Relaxed structures from a DFT study of interstitial H near the interface of amorphous Al2O3 on β-Ga2O3(-201)

They can include metastable forms and reference structures, such as a clean host or a free molecule. Learned potentials proposed many of the starting structures, and made any amorphous part.

A periodic cell (Al48Ga60HO162, net moment 1 μB), relaxed in r2SCAN:
271
Lattice="10.5862 0 0 0.3246 10.5813 0 0 0 25.3893" pbc="T T T"
Al 0.493 9.935 0.044
Ga 5.888 8.764 0.198
Ga 9.888 2.252 0.344
Ga 3.686 6.618 0.252
Ga 7.854 0.151 0.453
Ga 1.714 4.204 0.476
O 5.499 6.927 0.697
O 3.402 4.832 0.82
O 7.598 9.069 0.99
O 0.99 2.648 1.085
O 0.436 5.505 1.06
O 8.402 6.14 1.098
O 4.733 9.98 1.114
O 9.604 0.47 1.176
O 6.651 1.428 1.248
O 3.892 1.917 1.242
O 6.21 4.019 1.155
O 2.626 7.695 1.272
O 10.501 8.492 1.297
O 1.853 10.427 1.318
O 8.798 3.388 1.37
Ga 6.463 5.87 2.043
Ga 4.349 3.752 2.11
Ga 1.049 7.182 2.249
Ga 8.697 8.023 2.173
Ga 3.189 9.273 2.212
Ga 2.077 1.598 2.255
Ga 5.059 0.808 2.453
Ga 7.275 2.896 2.488
Ga 9.384 4.943 2.474
Ga 10.842 10.111 2.645
O 4.937 5.322 3.111
O 7.119 7.366 3.117
O 2.76 3.213 3.157
O 9.892 6.711 3.238
O 3.314 0.386 3.31
O 5.512 2.531 3.34
O 7.669 4.646 3.344
O 2.083 6.025 3.416
O 4.305 8.175 3.395
O 1.498 8.828 3.407
O 9.249 9.446 3.431
O 0.629 1.072 3.493
O 10.528 3.917 3.547
O 6.465 10.244 3.487
O 8.337 1.757 3.579
Ga 3.788 6.495 3.982
Ga 5.996 8.528 4.032
Ga 1.66 4.359 4.085
Ga 7.794 0.099 4.167
Ga 10.013 2.263 4.167
Ga 9.755 6.885 5.13
Ga 3.195 0.526 5.18
Ga 5.383 2.652 5.215
Ga 7.565 4.774 5.213
Ga 1.385 8.954 5.264
O 4.908 0.953 5.711
O 7.09 3.08 5.741
O 9.276 5.202 5.715
O 0.856 7.272 5.731
O 3.079 9.425 5.744
O 4.221 3.85 5.938
O 1.491 4.49 5.943
O 6.407 5.97 5.934
O 3.667 6.61 5.876
O 8.607 8.063 5.939
O 5.866 8.713 5.905
O 7.691 0.263 6.001
O 2.06 1.724 5.968
O 9.873 2.393 6.006
O 10.792 10.172 5.976
Ga 0.505 1.137 6.997
Ga 8.111 2.031 7.025
Ga 2.681 3.258 6.985
Ga 10.292 4.147 6.998
Ga 4.856 5.386 6.951
Ga 1.9 6.236 6.969
Ga 7.058 7.491 6.963
Ga 4.102 8.354 6.956
Ga 9.237 9.59 6.992
Ga 6.26 10.485 6.986
O 9.322 0.777 8.011
O 6.551 1.448 8.011
O 0.922 2.902 8.003
O 8.736 3.575 8.022
O 3.11 5.023 7.993
O 0.352 5.663 8.014
O 5.285 7.124 7.981
O 2.529 7.782 7.964
O 7.466 9.23 7.995
O 4.719 9.894 7.987
O 1.546 0.065 8.221
O 3.728 2.192 8.21
O 5.898 4.322 8.211
O 8.089 6.425 8.215
O 10.274 8.525 8.222
Ga 3.243 0.509 8.771
Ga 5.408 2.649 8.798
Ga 7.58 4.764 8.812
Ga 9.781 6.851 8.801
Ga 1.385 8.963 8.782
Ga 5.178 7.253 9.848
Ga 9.201 0.91 9.866
Ga 0.794 3.045 9.861
Ga 2.985 5.152 9.862
Ga 7.354 9.362 9.858
O 0.311 1.359 10.422
O 2.495 3.47 10.418
O 4.677 5.587 10.446
O 6.867 7.685 10.436
O 9.043 9.809 10.429
O 3.124 0.642 10.634
O 8.043 2.113 10.638
O 10.219 4.24 10.637
O 4.009 8.441 10.619
O 1.258 9.093 10.643
O 6.191 10.573 10.614
O 5.298 2.775 10.663
O 7.474 4.896 10.682
O 1.83 6.34 10.667
O 9.668 6.991 10.67
Ga 1.358 0.28 11.634
Ga 6.486 1.528 11.643
Ga 4.646 9.984 11.621
Ga 3.536 2.411 11.668
Ga 8.671 3.657 11.658
Ga 5.703 4.529 11.713
Ga 0.263 5.765 11.684
Ga 7.895 6.63 11.716
Ga 2.46 7.873 11.659
Ga 10.089 8.735 11.67
O 10.713 10.283 12.646
O 4.738 1.171 12.717
O 1.993 1.805 12.657
O 6.934 3.296 12.74
O 4.135 3.954 12.681
O 6.331 6.064 12.722
O 8.535 8.171 12.68
O 2.881 9.611 12.671
O 7.519 0.454 12.848
O 9.713 2.587 12.848
O 9.121 5.412 12.782
O 0.689 7.533 12.786
O 5.68 8.917 12.842
O 1.298 4.684 12.863
O 3.462 6.851 12.955
Ga 9.221 0.903 13.347
Ga 0.826 3.003 13.393
Ga 7.369 9.353 13.407
Ga 2.97 5.153 13.454
Ga 5.162 7.272 13.462
Al 2.795 9.734 14.435
Al 4.673 1.209 14.514
Al 6.888 3.377 14.53
Al 9.142 5.487 14.599
Al 0.566 7.638 14.592
O 6.299 1.759 15.01
O 4.452 10.153 14.953
O 8.541 3.869 15.094
O 0.191 5.973 15.123
O 1.3 0.243 15.158
O 9.089 0.985 15.191
O 0.743 2.92 15.228
O 5.668 4.524 15.211
O 2.168 8.235 15.157
O 2.885 5.051 15.268
O 8.019 6.672 15.325
O 5.336 7.371 15.315
O 7.27 9.488 15.254
O 3.53 2.304 15.356
O 9.994 8.751 15.399
Al 6.434 6.064 15.913
Al 1.863 1.718 16.01
Al 7.317 0.663 16.102
Al 4.067 3.894 16.084
Al 9.647 2.726 16.215
Al 5.569 9.05 16.157
Al 10.506 10.352 16.169
Al 1.359 5.15 16.437
Al 8.465 8.29 16.414
Al 2.346 8.305 16.955
O 5.657 0.12 17.068
O 0.113 1.371 17.132
O 7.984 2.233 17.095
O 10.476 4.176 17.189
O 8.733 10.192 17.231
O 6.756 8.076 17.334
O 3.954 9.041 17.266
O 2.639 4.154 17.424
O 6.922 5.242 17.396
O 1.516 6.776 17.35
O 1.041 9.445 17.46
O 2.612 1.034 17.55
O 5.093 3.498 17.66
O 9.312 7.191 17.707
Al 4.1 0.138 17.905
Al 6.974 3.402 18.086
Al 1.086 0.419 18.283
Al 8.204 5.943 18.355
Al 3.804 4.095 18.706
Al 0.328 7.427 18.677
Al 7.803 0.558 18.789
Al 10.218 4.109 18.919
O 8.463 4.26 18.991
Al 6.638 8.28 19.097
O 6.625 1.918 19.175
O 4.181 5.547 19.636
O 10.712 5.75 19.561
O 2.104 7.916 19.62
O 4.375 0.439 19.66
O 7.472 6.805 19.718
O 4.933 8.327 19.711
O 7.548 9.645 19.697
O 9.141 0.691 19.888
O 0.463 2.879 19.867
O 10.3 8.583 19.925
O 1.169 0.173 19.958
O 3.492 2.942 20.012
Al 3.605 7.165 20.061
Al 5.215 2.061 20.271
Al 1.938 3.072 20.825
Al 1.236 9.105 20.846
Al 9.059 9.62 20.841
Al 4.436 9.709 20.784
Al 10.529 1.278 20.897
O 5.831 3.713 20.975
Al 5.014 5.271 21.315
Al 0.33 5.83 21.306
Al 7.97 6.492 21.384
O 1.667 4.663 21.682
O 9.232 5.251 21.84
O 4.035 6.834 21.763
O 2.95 9.436 21.773
O 8.627 8.032 21.92
O 10.602 10.237 21.918
O 5.397 1.465 21.968
O 1.574 1.827 21.961
O 0.914 7.338 22.002
O 6.374 6.258 22.077
O 5.607 9.281 22.056
O 9.492 2.207 22.23
O 8.152 10.529 22.34
Al 6.165 0.075 22.737
Al 5.364 7.627 22.734
Al 5.627 3.129 22.765
O 4.303 4.399 22.765
Al 8.902 3.736 22.891
Al 9.274 0.65 23.221
Al 2.663 4.75 23.178
O 7.207 3.718 23.5
Al 8.772 8.292 23.642
Al 3.12 9.445 23.562
Al 1.743 1.73 23.685
Al 1.049 7.369 23.733
O 3.068 0.554 24.107
O 7.03 7.78 24.063
O 2.076 3.408 24.163
O 2.265 6.15 24.202
O 9.932 7.021 24.226
O 4.328 8.204 24.152
O 1.559 8.96 24.261
O 0.248 1.027 24.357
O 5.315 2.384 24.399
O 9.785 4.134 24.388
O 9.458 9.72 24.403
O 6.172 10.424 24.479
H 6.999 6.954 24.581
O 8.264 1.646 24.664
Al 4.499 0.977 25.163
Al 6.848 2.878 25.165
Al 9.642 5.634 25.292

A periodic cell (Al48Ga60HO162, charge -1), relaxed in r2SCAN:
271
Lattice="10.5862 0 0 0.3246 10.5813 0 0 0 25.3893" pbc="T T T"
Al 0.478 9.927 0.009
Ga 3.708 6.644 0.052
Ga 1.533 4.388 0.163
Ga 5.973 8.673 0.168
Ga 7.84 0.158 0.401
Ga 9.903 2.249 0.376
O 3.405 4.613 0.71
O 5.418 7.043 0.925
O 0.97 2.789 1.058
O 7.607 9.113 1.065
O 4.789 9.976 1.082
O 9.605 0.476 1.183
O 6.649 1.472 1.244
O 3.88 1.891 1.246
O 6.197 4.05 1.164
O 0.284 5.537 1.178
O 8.326 6.167 1.174
O 2.684 7.64 1.305
O 10.5 8.503 1.312
O 1.865 10.436 1.295
O 8.77 3.406 1.367
Ga 6.439 5.917 2.026
Ga 3.226 9.258 2.145
Ga 2.055 1.646 2.165
Ga 4.3 3.746 2.161
Ga 1.057 7.172 2.193
Ga 8.686 8.034 2.208
Ga 5.059 0.792 2.424
Ga 7.262 2.924 2.487
Ga 9.388 4.964 2.475
Ga 10.858 10.107 2.617
O 4.908 5.31 3.133
O 2.76 3.176 3.22
O 7.131 7.371 3.21
O 3.315 0.38 3.284
O 5.499 2.533 3.342
O 9.872 6.742 3.277
O 7.666 4.645 3.367
O 2.062 6.022 3.421
O 1.499 8.834 3.4
O 0.631 1.094 3.457
O 4.28 8.219 3.463
O 9.271 9.463 3.465
O 6.456 10.27 3.516
O 8.321 1.778 3.594
O 10.496 3.931 3.592
Ga 3.765 6.518 3.944
Ga 5.988 8.547 4.031
Ga 1.64 4.354 4.062
Ga 7.799 0.112 4.153
Ga 10.009 2.258 4.151
Ga 3.184 0.532 5.131
Ga 9.747 6.9 5.133
Ga 5.378 2.652 5.206
Ga 7.562 4.782 5.211
Ga 1.382 8.961 5.237
O 4.885 0.965 5.72
O 9.262 5.225 5.745
O 0.847 7.29 5.746
O 7.075 3.092 5.755
O 3.057 9.453 5.766
O 4.226 3.849 5.949
O 1.491 4.494 5.936
O 3.661 6.616 5.866
O 5.862 8.725 5.915
O 7.686 0.271 5.997
O 2.061 1.721 5.968
O 9.871 2.391 6
O 6.409 5.972 5.955
O 8.606 8.069 5.964
O 10.794 10.176 5.981
Ga 4.851 5.394 6.946
Ga 4.096 8.363 6.941
Ga 0.507 1.14 6.989
Ga 8.107 2.034 7.014
Ga 2.679 3.259 6.973
Ga 10.293 4.152 6.986
Ga 1.902 6.242 6.952
Ga 7.052 7.5 6.97
Ga 9.234 9.6 6.992
Ga 6.251 10.49 6.976
O 9.316 0.785 8.009
O 6.544 1.454 8.006
O 0.919 2.909 7.997
O 8.735 3.578 8.017
O 3.107 5.032 7.988
O 0.355 5.667 8.01
O 5.277 7.134 7.98
O 2.53 7.785 7.963
O 7.46 9.243 7.998
O 4.716 9.898 7.99
O 1.541 0.073 8.225
O 3.724 2.2 8.211
O 5.894 4.329 8.214
O 8.086 6.432 8.222
O 10.274 8.532 8.222
Ga 3.241 0.514 8.766
Ga 5.404 2.655 8.796
Ga 7.58 4.767 8.807
Ga 9.782 6.856 8.794
Ga 1.386 8.967 8.776
Ga 5.172 7.263 9.848
Ga 9.196 0.922 9.867
Ga 0.79 3.055 9.857
Ga 2.981 5.163 9.858
Ga 7.348 9.377 9.861
O 0.31 1.367 10.406
O 2.494 3.478 10.403
O 4.675 5.594 10.433
O 6.865 7.694 10.42
O 9.042 9.817 10.415
O 5.86 0.004 10.611
O 3.123 0.647 10.627
O 8.036 2.125 10.632
O 10.215 4.251 10.627
O 4.005 8.451 10.616
O 1.258 9.099 10.634
O 5.296 2.783 10.659
O 7.473 4.901 10.673
O 1.828 6.351 10.66
O 9.671 7.001 10.659
Ga 1.355 0.29 11.629
Ga 4.644 9.992 11.632
Ga 6.482 1.54 11.656
Ga 3.533 2.421 11.667
Ga 8.667 3.668 11.665
Ga 5.7 4.539 11.715
Ga 0.261 5.775 11.686
Ga 7.891 6.643 11.71
Ga 2.458 7.881 11.667
Ga 10.087 8.745 11.666
O 1.985 1.821 12.637
O 10.707 10.297 12.625
O 4.731 1.18 12.715
O 6.931 3.31 12.745
O 4.129 3.967 12.669
O 6.325 6.078 12.698
O 8.528 8.186 12.661
O 2.876 9.618 12.667
O 7.523 0.452 12.831
O 9.72 2.586 12.826
O 1.304 4.687 12.848
O 9.122 5.429 12.765
O 0.688 7.545 12.784
O 5.686 8.912 12.829
O 3.468 6.853 12.948
Ga 9.219 0.909 13.355
Ga 0.823 3.012 13.4
Ga 7.367 9.36 13.424
Ga 2.968 5.16 13.469
Ga 5.167 7.273 13.482
Al 2.792 9.741 14.44
Al 4.668 1.217 14.526
Al 6.893 3.398 14.556
Al 9.139 5.512 14.594
Al 0.563 7.649 14.606
O 4.451 10.154 14.928
O 6.297 1.769 14.988
O 1.302 0.265 15.136
O 8.563 3.889 15.056
O 0.191 5.979 15.109
O 9.089 0.983 15.184
O 0.746 2.934 15.225
O 5.682 4.555 15.234
O 2.165 8.245 15.16
O 2.886 5.055 15.274
O 8.013 6.698 15.299
O 5.335 7.377 15.32
O 7.265 9.498 15.259
O 3.531 2.32 15.361
O 9.988 8.769 15.39
Al 1.858 1.726 16.022
Al 6.457 6.099 15.979
Al 7.301 0.698 16.128
Al 4.078 3.907 16.117
Al 9.641 2.753 16.22
Al 5.557 9.059 16.168
Al 10.506 10.366 16.174
Al 8.457 8.297 16.424
Al 1.363 5.154 16.459
O 5.625 0.134 17.041
O 7.968 2.289 17.02
Al 2.332 8.317 16.974
O 0.11 1.384 17.116
O 10.486 4.181 17.2
O 8.713 10.213 17.239
O 1.494 6.787 17.337
O 6.733 8.065 17.328
O 3.942 9.051 17.253
O 2.664 4.171 17.437
O 7.011 5.244 17.414
O 1.04 9.477 17.447
O 2.606 1.041 17.554
O 5.114 3.521 17.669
O 9.303 7.214 17.682
Al 4.087 0.132 17.923
Al 6.998 3.395 18.115
Al 1.071 0.451 18.309
Al 8.316 5.892 18.414
Al 3.821 4.09 18.745
Al 0.307 7.412 18.686
Al 7.807 0.478 18.843
Al 10.252 4.043 18.95
O 8.491 4.169 19.005
O 6.637 1.847 19.126
Al 6.63 8.208 19.118
O 10.544 5.771 19.519
O 2.086 7.841 19.636
O 4.387 0.394 19.672
O 4.196 5.534 19.665
O 7.509 6.761 19.731
O 4.916 8.286 19.699
O 7.549 9.58 19.711
O 0.525 2.753 19.789
O 9.16 0.651 19.904
O 10.296 8.563 19.928
O 1.188 0.092 19.956
O 3.538 2.879 19.994
Al 3.591 7.117 20.147
Al 5.224 2.03 20.23
O 5.93 3.724 20.835
Al 4.42 9.649 20.786
Al 10.59 1.239 20.892
Al 1.981 3.1 20.855
Al 1.231 9.038 20.877
Al 9.072 9.572 20.877
Al 0.388 5.813 21.274
O 1.651 4.682 21.397
Al 5.006 5.259 21.355
Al 7.999 6.461 21.414
O 4.128 6.845 21.812
O 2.925 9.386 21.762
O 1.581 1.789 21.932
O 9.271 5.235 21.861
O 8.626 8.02 21.931
O 10.622 10.216 21.933
O 5.514 1.473 21.951
O 0.898 7.337 22.028
O 6.427 6.193 22.115
O 5.564 9.291 22.075
O 9.537 2.201 22.241
O 8.178 10.523 22.327
Al 5.84 3.123 22.575
Al 6.19 0.029 22.724
O 4.413 4.185 22.666
Al 5.475 7.603 22.848
Al 9.014 3.748 22.906
Al 9.302 0.638 23.207
O 7.291 3.66 23.501
Al 3.084 9.387 23.546
Al 1.785 1.689 23.644
Al 8.617 8.309 23.67
Al 0.964 7.289 23.77
O 6.903 8.008 24.02
O 3.092 0.496 24.079
O 2.337 3.248 24.212
O 4.278 8.219 24.195
Al 3.929 4.048 24.347
O 9.807 7.058 24.256
O 1.519 8.914 24.262
O 0.275 1.018 24.357
O 9.868 4.185 24.438
H 4.601 5.698 24.368
O 9.414 9.738 24.417
O 5.92 0.049 24.481
O 5.174 2.616 24.471
O 1.944 6.055 24.549
O 8.293 1.681 24.689
Al 4.484 0.951 25.156
Al 6.872 2.894 25.188
Al 9.537 5.7 25.324

A periodic cell (Al48Ga60HO162, charge +1), relaxed in HSE06:
271
Lattice="10.5862 0 0 0.3246 10.5813 0 0 0 25.3893" pbc="T T T"
Al 0.463 9.923 0.018
Ga 5.968 8.657 0.122
Ga 3.658 6.655 0.209
Ga 9.886 2.212 0.329
Ga 7.817 0.144 0.401
Ga 1.673 4.235 0.424
O 3.391 4.818 0.785
O 5.434 6.929 0.76
O 7.594 9.081 1.018
O 0.957 2.678 1.074
O 0.393 5.512 1.065
O 8.395 6.115 1.147
O 4.767 9.951 1.082
O 9.587 0.46 1.164
O 3.869 1.898 1.234
O 8.619 3.349 1.205
O 6.143 4.044 1.196
O 6.645 1.448 1.263
O 2.605 7.685 1.29
O 10.482 8.492 1.312
O 1.846 10.426 1.314
Ga 6.411 5.887 2.025
Ga 2.054 1.598 2.226
Ga 4.305 3.789 2.16
Ga 1.027 7.195 2.249
Ga 8.68 8.04 2.184
Ga 3.194 9.271 2.179
Ga 5.054 0.801 2.446
Ga 7.224 2.891 2.529
Ga 9.339 4.989 2.464
Ga 10.832 10.109 2.623
O 2.72 3.22 3.145
O 4.906 5.334 3.147
O 7.098 7.361 3.122
O 3.308 0.386 3.294
O 9.874 6.726 3.258
O 5.47 2.529 3.357
O 7.665 4.617 3.351
O 2.055 6.026 3.414
O 4.282 8.187 3.406
O 1.478 8.837 3.408
O 9.241 9.458 3.436
O 0.608 1.083 3.468
O 10.478 3.909 3.485
O 6.452 10.249 3.497
O 8.326 1.761 3.573
Ga 3.75 6.514 3.982
Ga 5.978 8.531 4.02
Ga 1.605 4.365 4.056
Ga 7.784 0.103 4.161
Ga 9.997 2.261 4.158
Ga 9.75 6.884 5.143
Ga 3.188 0.514 5.165
Ga 5.37 2.64 5.236
Ga 7.56 4.764 5.219
Ga 1.374 8.956 5.259
O 4.895 0.942 5.703
O 7.081 3.069 5.726
O 9.273 5.194 5.695
O 0.853 7.272 5.722
O 3.068 9.42 5.734
O 1.476 4.478 5.915
O 6.408 5.955 5.947
O 3.657 6.604 5.871
O 8.604 8.055 5.949
O 5.862 8.699 5.893
O 7.685 0.258 5.993
O 2.058 1.71 5.964
O 9.87 2.39 5.992
O 4.217 3.841 5.95
O 10.787 10.167 5.983
Ga 0.5 1.134 6.995
Ga 8.102 2.027 7.023
Ga 2.668 3.252 6.978
Ga 10.283 4.144 6.992
Ga 4.846 5.383 6.954
Ga 1.89 6.236 6.964
Ga 7.048 7.488 6.965
Ga 4.091 8.353 6.953
Ga 9.228 9.589 6.995
Ga 6.252 10.479 6.983
O 2.513 7.788 7.944
O 9.311 0.782 8.005
O 6.53 1.455 7.985
O 0.912 2.905 7.992
O 8.716 3.583 7.992
O 3.091 5.025 7.983
O 0.334 5.669 7.984
O 5.272 7.125 7.975
O 7.454 9.232 7.99
O 4.705 9.896 7.965
O 1.544 0.059 8.211
O 3.722 2.186 8.199
O 5.893 4.314 8.204
O 8.086 6.418 8.206
O 10.271 8.519 8.213
Ga 3.235 0.507 8.768
Ga 5.395 2.648 8.797
Ga 7.57 4.764 8.81
Ga 9.772 6.851 8.8
Ga 1.377 8.963 8.781
Ga 9.203 0.904 9.87
Ga 0.796 3.038 9.861
Ga 2.985 5.146 9.863
Ga 5.178 7.246 9.852
Ga 7.355 9.356 9.863
O 0.317 1.348 10.396
O 2.5 3.46 10.394
O 4.681 5.575 10.42
O 6.871 7.675 10.412
O 9.048 9.799 10.405
O 3.13 0.63 10.623
O 8.045 2.106 10.633
O 10.222 4.232 10.631
O 4.013 8.431 10.62
O 1.263 9.084 10.635
O 6.194 10.565 10.613
O 5.301 2.765 10.655
O 7.478 4.887 10.671
O 1.834 6.333 10.665
O 9.674 6.983 10.66
Ga 1.359 0.276 11.632
Ga 6.486 1.523 11.647
Ga 4.647 9.979 11.625
Ga 3.537 2.408 11.667
Ga 8.672 3.652 11.658
Ga 5.702 4.527 11.714
Ga 0.263 5.76 11.686
Ga 7.894 6.628 11.717
Ga 2.461 7.867 11.665
Ga 10.09 8.732 11.671
O 1.985 1.81 12.627
O 10.705 10.291 12.618
O 4.738 1.172 12.715
O 6.934 3.298 12.736
O 4.127 3.96 12.655
O 6.322 6.07 12.695
O 8.524 8.179 12.654
O 2.882 9.609 12.666
O 7.524 0.447 12.838
O 9.717 2.579 12.832
O 9.123 5.414 12.774
O 0.688 7.536 12.784
O 5.685 8.91 12.834
O 1.302 4.676 12.853
O 3.468 6.841 12.951
Ga 9.221 0.903 13.35
Ga 0.825 2.999 13.39
Ga 7.367 9.354 13.414
Ga 2.968 5.148 13.458
Ga 5.163 7.272 13.467
Al 2.806 9.73 14.435
Al 4.68 1.209 14.52
Al 6.895 3.378 14.534
Al 9.152 5.488 14.6
Al 0.572 7.641 14.599
O 4.462 10.152 14.944
O 6.308 1.758 15.004
O 1.309 0.237 15.148
O 8.552 3.868 15.083
O 0.201 5.974 15.116
O 9.095 0.982 15.187
O 0.747 2.897 15.215
O 5.677 4.526 15.212
O 2.176 8.235 15.156
O 2.886 5.034 15.265
O 8.029 6.672 15.317
O 5.353 7.373 15.311
O 7.274 9.492 15.254
O 3.539 2.304 15.365
O 9.998 8.754 15.397
Al 6.448 6.068 15.914
Al 1.868 1.705 16.006
Al 7.323 0.666 16.108
Al 4.073 3.895 16.104
Al 9.659 2.722 16.209
Al 5.576 9.055 16.166
Al 10.509 10.351 16.171
Al 1.379 5.162 16.447
Al 8.471 8.296 16.421
Al 2.354 8.317 16.957
O 5.661 0.125 17.073
O 0.122 1.367 17.121
O 7.988 2.237 17.088
O 10.506 4.167 17.179
O 8.736 10.198 17.229
O 1.52 6.79 17.344
O 6.764 8.079 17.334
O 3.962 9.053 17.264
O 2.678 4.194 17.442
O 6.936 5.247 17.391
O 1.048 9.451 17.454
O 2.619 1.033 17.551
O 5.111 3.517 17.674
O 9.319 7.194 17.704
Al 4.11 0.146 17.921
Al 6.989 3.409 18.082
Al 1.091 0.42 18.275
Al 8.211 5.951 18.351
Al 3.837 4.129 18.729
Al 0.337 7.425 18.674
Al 7.805 0.558 18.797
Al 10.231 4.111 18.905
O 8.48 4.266 18.971
Al 6.644 8.283 19.1
O 6.638 1.934 19.19
O 10.722 5.747 19.549
O 2.122 7.916 19.625
O 4.384 0.463 19.686
O 4.194 5.572 19.676
O 7.481 6.808 19.715
O 4.941 8.352 19.716
O 7.558 9.644 19.694
O 1.175 0.181 19.948
O 9.148 0.689 19.885
O 0.472 2.883 19.861
O 10.317 8.585 19.915
O 3.522 2.963 20.028
Al 3.623 7.188 20.108
Al 5.234 2.083 20.295
Al 1.951 3.065 20.81
Al 1.241 9.112 20.828
Al 9.07 9.609 20.839
Al 4.409 9.716 20.785
Al 10.534 1.276 20.886
O 5.855 3.763 20.984
Al 5.046 5.334 21.34
Al 0.343 5.817 21.291
Al 8 6.497 21.378
O 1.688 4.655 21.669
O 9.252 5.235 21.828
O 4.106 6.879 21.801
O 2.916 9.43 21.761
O 8.658 8.028 21.906
O 10.612 10.242 21.909
O 5.456 1.544 22.037
O 1.586 1.827 21.95
O 0.92 7.309 21.998
O 6.427 6.258 22.09
O 5.53 9.358 22.091
O 9.506 2.206 22.235
O 8.159 10.524 22.315
Al 6.182 0.082 22.739
Al 5.705 3.209 22.728
O 4.34 4.433 22.812
Al 5.494 7.672 22.813
Al 8.937 3.741 22.889
Al 9.276 0.632 23.197
Al 2.669 4.763 23.157
Al 3.109 9.406 23.541
O 7.24 3.692 23.556
Al 8.637 8.311 23.643
Al 1.749 1.712 23.665
Al 0.983 7.369 23.722
O 6.919 8.022 23.977
O 3.071 0.528 24.101
O 2.117 3.393 24.15
O 2.204 6.127 24.215
O 9.868 7.051 24.229
O 4.282 8.173 24.186
O 1.54 8.943 24.262
O 0.256 1.02 24.355
O 9.803 4.162 24.387
O 9.433 9.719 24.395
O 5.892 0.017 24.491
O 5.228 2.55 24.519
O 8.274 1.624 24.641
H 4.67 3.246 24.9
Al 4.466 0.87 25.215
Al 7.053 2.947 25.287
Al 9.599 5.666 25.277
